Relaxed surfaces of Ca5V3O13 (P-1)

Miller indices refer to the conventional cell with roughly a = 9.7 Å, b = 9.7 Å, c = 6.9 Å, alpha = 91.1°, beta = 89.7°, gamma = 119.8°. A slab's termination, or an adsorbate's site, needn't be the most stable one. Unless it was free, the lattice is the bulk crystal's, which may come from another functional.

A (001) slab (20 Ca, 52 O and 12 V atoms), relaxed in r2SCAN+U with the first 48 atoms held:
84
Lattice="9.6083 0 0 4.6815 8.4454 0 0 0 28.9836" pbc="T T F"
O 7.736 7.884 9.39
O 11.879 6.391 9.482
Ca 4.621 2.671 9.8
Ca 9.445 6.116 9.776
O 2.187 2.396 10.093
O 6.329 0.904 10.185
O 5.282 6.009 10.384
O 9.386 0.249 10.531
O 10.009 4.326 11.208
Ca 2.06 0.21 11.34
O 6.259 3.549 11.307
Ca 8.337 2.284 11.396
V 11.357 3.328 11.465
V 6.26 5.265 11.539
O 7.772 6.056 11.504
Ca 12.959 6.627 11.541
V 5.804 0.409 11.723
O 10.427 7.144 11.709
O 4.295 1.234 11.918
O 3.129 4.242 11.91
O 1.259 2.128 12.584
O 7.017 0.913 12.809
O 5.477 5.518 13.017
Ca 9.285 5.725 13.173
Ca 4.669 3.233 13.314
O 8.476 3.44 13.47
O 6.936 8.045 13.677
O 12.694 6.83 13.903
O 10.824 4.717 14.577
O 9.658 7.724 14.569
V 3.468 0.104 14.764
O 3.527 1.814 14.778
Ca 10.603 2.331 14.946
V 7.694 3.694 14.948
O 6.181 2.902 14.983
V 12.205 5.63 15.022
Ca 7.212 0.302 15.147
Ca 5.616 6.674 15.091
O 7.695 5.409 15.18
O 3.945 4.633 15.279
O 9.494 0.264 15.955
O 8.671 2.949 16.103
O 7.624 8.055 16.301
O 11.767 6.562 16.393
Ca 4.509 2.842 16.711
Ca 9.333 6.287 16.687
O 2.075 2.567 17.005
O 6.217 1.074 17.097
Ca 9.097 5.635 6.53
O 8.701 3.297 6.565
O 7.334 7.411 6.718
O 13.025 6.763 7.118
O 10.949 4.685 7.517
O 3.38 1.54 7.688
O 9.859 7.575 7.704
V 8.276 8.32 7.821
O 6.373 2.453 7.967
V 7.773 3.38 7.991
Ca 10.764 2.356 8.061
V 12.382 5.519 8.079
Ca 5.707 6.534 8.233
O 7.674 5.114 8.285
Ca 7.423 0.125 8.395
O 4.064 4.513 8.458
O 0.1 0.117 9.067
O 8.785 2.714 9.185
O 5.167 6.241 17.301
O 9.174 0.395 17.421
O 9.89 4.445 18.029
Ca 1.851 0.389 18.093
O 6.28 3.845 18.204
Ca 8.247 2.424 18.255
V 11.18 3.44 18.408
Ca 12.798 6.602 18.426
V 6.18 5.578 18.496
O 7.58 6.506 18.519
V 5.678 0.638 18.667
O 4.095 1.384 18.784
O 10.574 7.418 18.798
O 3.005 4.273 18.97
O 10.538 2.196 19.369
O 6.62 1.547 19.769
O 5.251 5.663 19.921
Ca 4.857 3.323 19.957

A (001) slab with H added as an adsorbate (20 Ca, 1 H, 52 O and 12 V atoms, net moment 1 μB), relaxed in r2SCAN+U with the first 25 atoms held:
85
Lattice="9.6083 0 0 4.6815 8.4454 0 0 0 28.9836" pbc="T T F"
Ca 9.097 5.635 6.528
O 8.701 3.297 6.563
O 7.334 7.411 6.717
O 13.025 6.763 7.116
O 10.949 4.685 7.515
O 3.38 1.54 7.686
O 9.859 7.575 7.702
V 8.276 8.32 7.819
O 6.373 2.453 7.966
V 7.773 3.38 7.989
Ca 10.764 2.356 8.059
V 12.382 5.519 8.077
Ca 5.707 6.534 8.231
O 7.674 5.114 8.283
Ca 7.423 0.125 8.393
O 4.064 4.513 8.457
O 0.1 0.117 9.065
O 8.785 2.714 9.183
O 7.736 7.884 9.388
O 11.879 6.391 9.48
Ca 4.621 2.671 9.798
Ca 9.445 6.116 9.774
O 2.187 2.396 10.092
O 6.329 0.904 10.184
O 5.282 6.009 10.383
O 9.318 0.227 10.52
O 10.01 4.332 11.163
Ca 1.994 0.204 11.264
O 6.242 3.54 11.252
Ca 8.321 2.293 11.39
V 11.336 3.329 11.457
V 6.265 5.248 11.523
O 7.775 6.033 11.484
Ca 12.926 6.588 11.551
V 5.799 0.41 11.727
O 10.443 7.139 11.713
O 4.28 1.229 11.894
O 3.12 4.221 11.912
O 1.17 2.11 12.529
O 6.983 0.948 12.824
O 5.487 5.461 13.018
Ca 9.258 5.778 13.189
Ca 4.673 3.194 13.258
O 8.363 3.57 13.411
O 6.922 7.993 13.628
O 12.727 6.866 13.975
O 10.908 4.681 14.384
O 9.642 7.792 14.496
V 3.445 0.121 14.69
O 3.442 1.843 14.694
Ca 10.571 2.392 14.837
V 7.627 3.715 14.931
O 6.096 2.961 14.983
V 12.167 5.642 15.024
Ca 5.595 6.62 15.058
Ca 7.221 0.359 15.335
O 7.705 5.4 15.322
O 3.932 4.723 15.42
O 9.622 0.295 15.935
O 8.574 2.787 15.973
O 7.633 8.085 16.249
O 11.574 6.507 16.4
Ca 4.409 2.764 16.646
O 1.951 2.665 16.909
Ca 9.203 6.417 16.927
O 8.82 0.355 17.203
O 6.022 1.065 17.184
O 5.234 6.494 17.367
Ca 1.527 0.409 17.816
O 9.646 4.421 18.001
Ca 8.003 2.448 18.193
O 6.145 3.968 18.183
V 10.985 3.45 18.338
Ca 12.739 6.581 18.356
V 6.13 5.675 18.562
O 7.577 6.532 18.71
V 5.424 0.77 18.837
O 3.878 1.592 18.759
O 10.498 7.308 18.947
O 2.715 4.353 19.02
O 10.318 2.148 19.204
H 9.949 6.813 19.568
O 6.38 1.721 19.911
Ca 4.635 3.455 19.948
O 5.088 5.74 19.913

A (001) slab with H added as an adsorbate (20 Ca, 1 H, 52 O and 12 V atoms, net moment 1 μB), relaxed in r2SCAN+U with the first 25 atoms held:
85
Lattice="9.6083 0 0 4.6815 8.4454 0 0 0 28.9836" pbc="T T F"
Ca 9.097 5.635 6.528
O 8.701 3.297 6.563
O 7.334 7.411 6.717
O 13.025 6.763 7.116
O 10.949 4.685 7.515
O 3.38 1.54 7.686
O 9.859 7.575 7.702
V 8.276 8.32 7.819
O 6.373 2.453 7.966
V 7.773 3.38 7.989
Ca 10.764 2.356 8.059
V 12.382 5.519 8.077
Ca 5.707 6.534 8.231
O 7.674 5.114 8.283
Ca 7.423 0.125 8.393
O 4.064 4.513 8.457
O 0.1 0.117 9.065
O 8.785 2.714 9.183
O 7.736 7.884 9.388
O 11.879 6.391 9.48
Ca 4.621 2.671 9.798
Ca 9.445 6.116 9.774
O 2.187 2.396 10.092
O 6.329 0.904 10.184
O 5.282 6.009 10.383
O 9.318 0.227 10.52
O 6.239 3.548 11.241
O 10.016 4.334 11.161
Ca 1.994 0.19 11.274
Ca 8.32 2.304 11.385
V 11.335 3.322 11.46
V 6.266 5.254 11.53
O 7.77 6.06 11.486
Ca 12.93 6.581 11.538
V 5.802 0.41 11.725
O 10.452 7.14 11.698
O 4.281 1.226 11.883
O 3.122 4.207 11.916
O 10.761 2.1 12.526
O 6.99 0.962 12.823
O 5.491 5.462 13.028
Ca 9.271 5.789 13.176
Ca 4.687 3.182 13.252
O 8.276 3.653 13.357
O 6.912 7.983 13.679
O 12.695 6.833 13.941
O 10.903 4.616 14.345
O 9.67 7.815 14.417
V 3.473 0.101 14.704
O 3.467 1.828 14.702
Ca 10.637 2.309 14.843
V 7.628 3.717 14.916
O 6.084 3.001 15.002
V 12.134 5.606 14.985
Ca 5.599 6.554 15.143
Ca 7.271 0.326 15.241
O 3.899 4.707 15.423
O 7.714 5.365 15.426
O 9.658 0.231 15.912
O 8.601 2.717 15.876
O 11.513 6.477 16.342
O 7.723 8.055 16.277
Ca 4.411 2.787 16.657
O 2.005 2.527 16.938
O 8.815 0.334 17.146
O 6.105 1.117 17.129
Ca 9.203 6.359 17.09
O 5.15 6.444 17.497
Ca 1.536 0.226 17.839
O 9.722 4.293 18.007
Ca 8.086 2.424 18.104
O 6.102 3.828 18.218
Ca 12.65 6.526 18.274
V 11.069 3.325 18.361
V 6.224 5.561 18.602
V 5.594 0.638 18.697
O 7.534 6.629 18.724
O 4.014 1.329 18.825
O 10.526 7.404 18.828
O 2.856 4.209 18.974
O 10.423 2.037 19.25
O 6.534 1.556 19.783
Ca 4.704 3.212 19.952
O 5.24 5.482 20.296
H 5.698 5.949 20.999

A (001) slab with H added as an adsorbate (20 Ca, 1 H, 52 O and 12 V atoms, net moment 1 μB), relaxed in r2SCAN+U with the first 25 atoms held:
85
Lattice="9.6083 0 0 4.6815 8.4454 0 0 0 28.9836" pbc="T T F"
Ca 9.097 5.635 6.528
O 8.701 3.297 6.563
O 7.334 7.411 6.717
O 13.025 6.763 7.116
O 10.949 4.685 7.515
O 3.38 1.54 7.686
O 9.859 7.575 7.702
V 8.276 8.32 7.819
O 6.373 2.453 7.966
V 7.773 3.38 7.989
Ca 10.764 2.356 8.059
V 12.382 5.519 8.077
Ca 5.707 6.534 8.231
O 7.674 5.114 8.283
Ca 7.423 0.125 8.393
O 4.064 4.513 8.457
O 0.1 0.117 9.065
O 8.785 2.714 9.183
O 7.736 7.884 9.388
O 11.879 6.391 9.48
Ca 4.621 2.671 9.798
Ca 9.445 6.116 9.774
O 2.187 2.396 10.092
O 6.329 0.904 10.184
O 5.282 6.009 10.383
O 9.316 0.225 10.519
O 6.241 3.551 11.24
O 10.024 4.338 11.162
Ca 1.991 0.19 11.274
Ca 8.319 2.3 11.38
V 11.34 3.322 11.462
V 6.267 5.257 11.533
O 7.769 6.066 11.494
Ca 12.932 6.575 11.529
V 5.797 0.408 11.724
O 10.459 7.139 11.694
O 4.272 1.221 11.871
O 3.137 4.197 11.911
O 10.761 2.099 12.525
O 6.97 0.981 12.827
O 5.495 5.459 13.034
Ca 4.705 3.161 13.235
Ca 9.283 5.779 13.174
O 8.28 3.645 13.344
O 6.886 8.013 13.699
O 12.697 6.836 13.915
O 10.935 4.594 14.326
O 9.656 7.832 14.375
V 3.47 0.11 14.708
O 3.478 1.838 14.713
Ca 10.651 2.291 14.847
V 7.641 3.719 14.904
O 6.077 3.055 15.002
V 12.135 5.621 14.968
Ca 7.277 0.333 15.233
Ca 5.632 6.542 15.163
O 7.761 5.371 15.395
O 3.899 4.774 15.501
O 9.667 0.202 15.934
O 8.597 2.693 15.859
O 11.466 6.517 16.287
O 7.729 8.042 16.281
Ca 4.427 2.818 16.68
O 2.018 2.516 16.947
O 6.109 1.127 17.106
Ca 9.192 6.34 17.104
O 8.812 0.313 17.16
O 5.187 6.454 17.589
Ca 1.562 0.238 17.861
O 9.746 4.283 18.004
Ca 8.077 2.439 18.097
O 6.08 3.837 18.215
Ca 12.628 6.523 18.186
V 11.098 3.324 18.371
V 5.608 0.625 18.671
V 6.251 5.573 18.674
O 4.027 1.302 18.821
O 7.592 6.594 18.778
O 10.542 7.39 18.795
O 2.893 4.218 18.963
O 10.463 2.041 19.272
O 6.56 1.528 19.757
Ca 4.752 3.178 19.975
O 5.578 5.234 20.482
H 5.86 5.867 21.144

A (001) slab with H added as an adsorbate (20 Ca, 1 H, 52 O and 12 V atoms, net moment 1 μB), relaxed in r2SCAN+U with the first 25 atoms held:
85
Lattice="9.6083 0 0 4.6815 8.4454 0 0 0 28.9836" pbc="T T F"
Ca 9.097 5.635 6.528
O 8.701 3.297 6.563
O 7.334 7.411 6.717
O 13.025 6.763 7.116
O 10.949 4.685 7.515
O 3.38 1.54 7.686
O 9.859 7.575 7.702
V 8.276 8.32 7.819
O 6.373 2.453 7.966
V 7.773 3.38 7.989
Ca 10.764 2.356 8.059
V 12.382 5.519 8.077
Ca 5.707 6.534 8.231
O 7.674 5.114 8.283
Ca 7.423 0.125 8.393
O 4.064 4.513 8.457
O 0.1 0.117 9.065
O 8.785 2.714 9.183
O 7.736 7.884 9.388
O 11.879 6.391 9.48
Ca 4.621 2.671 9.798
Ca 9.445 6.116 9.774
O 2.187 2.396 10.092
O 6.329 0.904 10.184
O 5.282 6.009 10.383
O 9.328 0.226 10.523
O 6.242 3.553 11.219
O 10.021 4.335 11.169
Ca 2.006 0.186 11.282
Ca 8.321 2.301 11.38
V 11.336 3.315 11.467
V 6.273 5.255 11.519
O 7.768 6.079 11.485
Ca 12.93 6.567 11.54
V 5.802 0.411 11.727
O 10.462 7.142 11.694
O 4.278 1.223 11.877
O 3.124 4.195 11.931
O 10.762 2.098 12.538
O 6.976 0.987 12.829
O 5.478 5.462 13.009
Ca 4.71 3.172 13.25
Ca 9.277 5.791 13.177
O 8.21 3.689 13.308
O 6.944 7.981 13.718
O 12.678 6.827 13.939
O 10.884 4.611 14.386
O 9.716 7.844 14.377
V 3.525 0.101 14.722
O 3.504 1.829 14.716
Ca 10.685 2.283 14.883
V 7.639 3.74 14.894
O 6.065 3.118 15.04
V 12.12 5.613 15.002
Ca 5.624 6.514 15.078
Ca 7.298 0.327 15.242
O 3.881 4.717 15.443
O 7.796 5.385 15.397
O 8.599 2.667 15.803
O 9.68 0.171 15.892
O 7.839 8.059 16.313
O 11.525 6.49 16.369
Ca 4.337 2.798 16.694
O 1.97 2.383 16.996
O 8.868 0.289 17.146
O 6.125 1.177 17.132
Ca 9.231 6.334 17.148
O 5.246 6.421 17.419
Ca 1.589 0.231 17.797
Ca 8.119 2.437 18.029
O 9.695 4.29 18.11
O 6.277 3.935 18.231
Ca 12.731 6.569 18.291
V 11.128 3.416 18.386
V 6.159 5.629 18.63
V 5.656 0.691 18.715
O 3.04 4.232 18.769
O 7.548 6.566 18.764
O 10.586 7.452 18.842
O 4.09 1.394 18.902
O 10.339 1.878 19.314
O 6.643 1.609 19.76
Ca 4.837 3.34 19.942
O 5.183 5.627 20.021
H 10.23 1.938 20.265

A (001) slab with H added as an adsorbate (20 Ca, 1 H, 52 O and 12 V atoms, net moment 1 μB), relaxed in r2SCAN+U with the first 25 atoms held:
85
Lattice="9.6083 0 0 4.6815 8.4454 0 0 0 28.9836" pbc="T T F"
Ca 9.097 5.635 6.528
O 8.701 3.297 6.563
O 7.334 7.411 6.717
O 13.025 6.763 7.116
O 10.949 4.685 7.515
O 3.38 1.54 7.686
O 9.859 7.575 7.702
V 8.276 8.32 7.819
O 6.373 2.453 7.966
V 7.773 3.38 7.989
Ca 10.764 2.356 8.059
V 12.382 5.519 8.077
Ca 5.707 6.534 8.231
O 7.674 5.114 8.283
Ca 7.423 0.125 8.393
O 4.064 4.513 8.457
O 0.1 0.117 9.065
O 8.785 2.714 9.183
O 7.736 7.884 9.388
O 11.879 6.391 9.48
Ca 4.621 2.671 9.798
Ca 9.445 6.116 9.774
O 2.187 2.396 10.092
O 6.329 0.904 10.184
O 5.282 6.009 10.383
O 9.315 0.226 10.519
O 10.013 4.332 11.161
Ca 1.991 0.191 11.27
O 6.231 3.545 11.253
Ca 8.312 2.296 11.38
V 11.334 3.323 11.459
V 6.263 5.254 11.533
O 7.772 6.046 11.487
Ca 12.931 6.584 11.54
V 5.799 0.408 11.725
O 10.444 7.139 11.704
O 4.278 1.222 11.89
O 3.116 4.213 11.919
O 10.769 2.102 12.528
O 6.982 0.953 12.826
O 5.493 5.471 13.031
Ca 4.68 3.188 13.25
Ca 9.274 5.767 13.179
O 8.311 3.607 13.359
O 6.914 7.989 13.655
O 12.684 6.836 13.932
O 10.906 4.627 14.388
O 9.653 7.773 14.475
V 3.46 0.101 14.696
O 3.467 1.827 14.7
Ca 10.622 2.317 14.845
V 7.635 3.701 14.904
O 6.084 3.009 14.984
V 12.155 5.62 14.998
Ca 5.645 6.56 15.177
Ca 7.284 0.327 15.258
O 3.928 4.733 15.431
O 7.749 5.363 15.366
O 9.634 0.218 15.939
O 8.582 2.697 15.886
O 7.658 8.049 16.251
O 11.563 6.504 16.361
Ca 4.405 2.8 16.657
O 1.986 2.564 16.924
Ca 9.237 6.397 16.943
O 6.068 1.098 17.108
O 8.816 0.321 17.192
O 5.278 6.474 17.525
Ca 1.542 0.277 17.868
O 9.674 4.36 17.962
Ca 8.053 2.444 18.116
O 6.049 3.812 18.156
V 11.02 3.385 18.327
Ca 12.709 6.558 18.305
V 5.56 0.644 18.683
V 6.124 5.486 18.729
O 3.984 1.342 18.818
O 7.577 6.762 18.786
O 10.451 7.398 18.824
O 2.795 4.253 18.961
O 10.366 2.107 19.223
H 8.251 6.713 19.472
O 6.522 1.544 19.757
Ca 4.648 3.25 19.984
O 5.26 5.426 20.193

A (001) slab (20 Ca, 52 O and 12 V atoms), relaxed in r2SCAN+U with the first 25 atoms held:
84
Lattice="9.6083 0 0 4.6815 8.4454 0 0 0 28.9836" pbc="T T F"
Ca 9.097 5.635 6.528
O 8.701 3.297 6.563
O 7.334 7.411 6.717
O 13.025 6.763 7.116
O 10.949 4.685 7.515
O 3.38 1.54 7.686
O 9.859 7.575 7.702
V 8.276 8.32 7.819
O 6.373 2.453 7.966
V 7.773 3.38 7.989
Ca 10.764 2.356 8.059
V 12.382 5.519 8.077
Ca 5.707 6.534 8.231
O 7.674 5.114 8.283
Ca 7.423 0.125 8.393
O 4.064 4.513 8.457
O 0.1 0.117 9.065
O 8.785 2.714 9.183
O 7.736 7.884 9.388
O 11.879 6.391 9.48
Ca 4.621 2.671 9.798
Ca 9.445 6.116 9.774
O 2.187 2.396 10.092
O 6.329 0.904 10.184
O 5.282 6.009 10.383
O 9.325 0.227 10.522
O 6.239 3.547 11.24
O 10.009 4.33 11.159
Ca 2.003 0.193 11.275
Ca 8.32 2.299 11.383
V 11.332 3.324 11.458
V 6.266 5.252 11.522
O 7.77 6.056 11.487
Ca 12.928 6.584 11.549
V 5.805 0.411 11.729
O 10.45 7.141 11.705
O 4.285 1.229 11.89
O 3.113 4.217 11.915
O 10.769 2.102 12.531
O 6.998 0.952 12.823
O 5.476 5.466 13.013
Ca 9.262 5.793 13.191
Ca 4.671 3.193 13.255
O 8.293 3.634 13.358
O 6.935 7.975 13.678
O 12.702 6.845 13.98
O 10.891 4.64 14.373
O 9.684 7.822 14.447
V 3.482 0.102 14.716
O 3.464 1.827 14.704
Ca 10.624 2.331 14.842
V 7.63 3.718 14.909
O 6.081 3.013 14.992
V 12.135 5.611 15.02
Ca 5.591 6.565 15.07
Ca 7.288 0.331 15.278
O 3.898 4.682 15.393
O 7.724 5.378 15.38
O 9.675 0.237 15.928
O 8.586 2.713 15.883
O 7.728 8.069 16.293
O 11.545 6.458 16.406
Ca 4.401 2.784 16.642
O 1.993 2.541 16.931
O 6.119 1.166 17.146
Ca 9.178 6.36 17.106
O 8.849 0.332 17.177
O 5.114 6.397 17.38
Ca 1.544 0.279 17.84
O 9.682 4.301 17.991
Ca 8.08 2.446 18.124
O 6.136 3.904 18.2
V 11.03 3.338 18.348
Ca 12.636 6.522 18.406
V 6.039 5.61 18.576
V 5.576 0.695 18.708
O 7.442 6.532 18.7
O 4.002 1.406 18.802
O 10.488 7.454 18.838
O 2.782 4.223 18.994
O 10.38 2.048 19.23
O 6.509 1.616 19.791
Ca 4.68 3.328 19.96
O 5.035 5.632 19.952
